Relaxed structures from a DFT study of the 180° domain wall on (10-10) in wurtzite Al0.500Sc0.500N

They can include metastable forms and reference structures, such as a clean host or a free molecule. Learned potentials proposed many of the starting structures, and made any amorphous part.

The alloy with the wall at one place (54 Al, 108 N and 54 Sc atoms), relaxed in r2SCAN+rVV10:
216
Lattice="9.6507 0 0 0 10.1441 0 -0.0523 1.6703 26.3649" pbc="T T T"
N 2.627 2.469 0.762
N 7.516 9.163 0.825
Al 4.545 2.391 0.927
N 2.383 9.072 0.886
Sc 9.631 9.141 0.936
Al 9.333 2.559 1.049
N 7.365 5.714 1.014
Sc 4.738 5.891 1.024
Al 4.434 9.211 0.973
Al 9.355 5.768 1.059
N 2.625 5.981 1.09
N 7.426 2.548 1.162
N 4.811 0.728 1.82
N 5.016 3.975 1.818
Sc 7.028 0.69 1.904
Sc 2.246 0.789 1.877
N 0.112 0.886 1.858
Sc 2.216 4.146 1.894
Al 6.935 4.13 1.96
N 0.102 4.17 2.001
Al 2.075 7.505 2.006
Sc 7.133 7.552 2.012
N 5.027 7.744 1.992
N 0.119 7.339 2.099
N 7.294 4.295 3.848
Al 4.513 7.589 3.817
N 2.612 7.67 3.823
Sc 4.633 0.648 3.926
Sc 9.48 0.668 3.915
N 2.674 4.093 3.87
Sc 4.742 4.122 3.859
Al 9.261 4.219 3.869
N 7.332 0.545 4.001
N 2.424 0.635 3.97
Al 9.368 7.413 4.005
N 7.503 7.472 4.069
N 4.998 5.995 4.724
N 9.629 2.576 4.811
Sc 2.239 5.83 4.835
N 5.095 9.03 4.819
Sc 2.185 2.446 4.926
Sc 7.124 2.448 4.926
N 0.108 5.764 4.88
Al 6.918 5.894 4.86
Al 6.973 9.04 4.923
Al 2.082 9.156 4.898
N 4.949 2.4 4.979
N 0.192 9.001 4.965
Al 9.268 5.814 6.741
N 2.583 9.276 6.732
N 2.684 5.638 6.829
Sc 4.746 5.758 6.823
N 7.292 5.763 6.809
N 7.362 8.934 6.807
Al 9.298 8.989 6.798
Sc 4.698 9.133 6.82
Sc 9.544 2.477 6.913
Sc 4.556 2.405 6.993
N 7.441 2.569 6.959
N 2.307 2.353 7.063
N 0.158 7.395 7.632
N 0.189 4.335 7.748
Sc 2.25 7.461 7.747
Al 1.989 0.569 7.83
N 5.156 0.68 7.805
Sc 7.212 0.689 7.811
Al 2.081 4.161 7.8
Al 6.969 4.136 7.891
Al 6.931 7.378 7.858
N 0.01 10.606 7.881
N 5.103 4.118 7.971
N 4.97 7.434 8.001
N 2.606 4.138 9.591
N 2.556 10.622 9.645
Al 4.521 4.165 9.724
N 7.443 7.257 9.684
Sc 9.521 7.416 9.73
Sc 4.687 10.744 9.747
Al 9.314 0.69 9.807
N 7.336 4.127 9.789
Sc 9.432 4.14 9.769
Al 4.495 7.469 9.814
N 2.509 7.604 9.812
N 7.372 0.84 9.887
N 0.182 2.288 10.605
Sc 2.263 2.338 10.564
N 4.932 2.526 10.575
Al 6.884 2.496 10.689
Al 6.859 5.74 10.694
N 5.109 8.966 10.717
Al 2.03 9.178 10.75
Sc 2.332 5.801 10.811
N 4.881 5.804 10.762
Sc 7.162 9.102 10.769
N 0.041 9.267 10.837
N 0.276 5.767 10.898
N 7.427 5.683 12.52
N 2.486 2.467 12.622
Sc 4.651 2.523 12.607
N 7.244 2.472 12.631
Al 9.32 5.791 12.648
N 2.529 9.089 12.582
Sc 9.426 2.412 12.656
Al 4.563 5.867 12.72
Sc 4.657 9.1 12.699
Al 9.325 9.238 12.745
N 2.684 5.944 12.832
N 7.385 9.328 12.847
N 5.054 4.277 13.546
N 0.064 7.498 13.483
Al 2.022 7.53 13.532
Al 6.968 4.161 13.563
N 4.977 10.927 13.633
Al 6.914 10.985 13.647
N 0.053 4.245 13.704
Sc 2.162 4.179 13.741
N 5.066 7.366 13.728
Sc 7.139 7.412 13.695
Sc 2.236 10.864 13.693
N 0.13 10.779 13.753
N 2.433 7.567 15.408
Al 4.433 7.511 15.478
N 7.341 11.104 15.532
Sc 4.755 4.136 15.587
N 7.303 4.198 15.556
Al 9.27 4.162 15.558
Sc 9.615 7.47 15.62
Al 9.301 10.973 15.589
N 2.698 3.981 15.718
N 7.524 7.331 15.715
Sc 4.715 11.001 15.676
N 2.625 11.086 15.733
N 0.1 2.498 16.37
N 4.805 9.082 16.413
N 0.292 5.636 16.511
N 4.844 5.984 16.52
Sc 7.131 9.181 16.514
Al 2.065 2.487 16.622
Al 7.029 2.553 16.582
Sc 2.399 5.773 16.603
Al 6.874 5.829 16.572
Sc 2.287 9.3 16.597
N 0.051 9.389 16.67
N 5.15 2.537 16.775
Sc -0.027 2.435 18.503
N 7.183 2.568 18.539
N 7.036 5.693 18.451
Sc 0.164 5.826 18.548
Sc 4.777 9.191 18.493
N 6.858 9.177 18.491
N 2.144 2.458 18.578
Al 5.167 2.499 18.613
Sc 4.831 5.725 18.614
Al 0.298 9.243 18.601
N 2.384 5.785 18.775
N 2.309 9.214 18.757
N 9.435 7.651 19.445
N 4.625 11.051 19.422
Al 7.464 4.192 19.515
Sc 7.33 7.499 19.509
Sc 7.323 10.842 19.532
N 9.411 10.77 19.504
Al 2.676 11.014 19.521
Al 2.657 4.015 19.62
N 9.34 4.168 19.566
N 4.611 7.483 19.604
N 4.574 3.92 19.672
Al 2.663 7.491 19.678
N 7.008 4.311 21.386
Sc 0.114 4.135 21.548
N 2.212 4.053 21.501
Al 5.082 4.132 21.481
Sc 0.096 7.515 21.541
Sc 0.196 10.895 21.521
Sc 4.862 10.922 21.488
N 2.388 10.98 21.483
N 2.251 7.496 21.556
Sc 5 7.476 21.588
N 7.166 7.528 21.646
N 7.005 10.749 21.568
N 4.471 5.653 22.323
Al 2.608 5.729 22.395
Al 2.618 9.224 22.439
Sc 7.233 2.445 22.5
N 9.289 2.431 22.502
Al 2.742 2.508 22.511
Al 7.492 5.836 22.486
N 4.472 9.214 22.467
Al 7.501 9.211 22.543
N 4.727 2.578 22.619
N 9.416 9.2 22.63
N 9.393 5.82 22.698
N 6.895 5.817 24.243
N 2.269 5.659 24.315
Sc 4.823 5.763 24.34
N 2.213 9.347 24.302
N 2.217 2.459 24.358
Al 0.298 9.2 24.409
Sc 4.91 9.316 24.439
N 7.01 9.315 24.363
Al 5.096 2.393 24.535
Sc 0.101 2.513 24.475
Al 0.304 5.785 24.498
N 7.027 2.311 24.571
Al 2.697 4.047 25.275
Sc 7.375 7.506 25.289
Al 7.56 10.824 25.325
N 9.481 10.769 25.257
Al 2.55 10.947 25.299
N 4.713 3.989 25.421
N 0.005 7.515 25.444
Sc 2.421 7.548 25.396
N 4.6 7.534 25.365
Sc 7.236 4.185 25.457
N 9.397 4.323 25.52
N 4.452 11.048 25.467
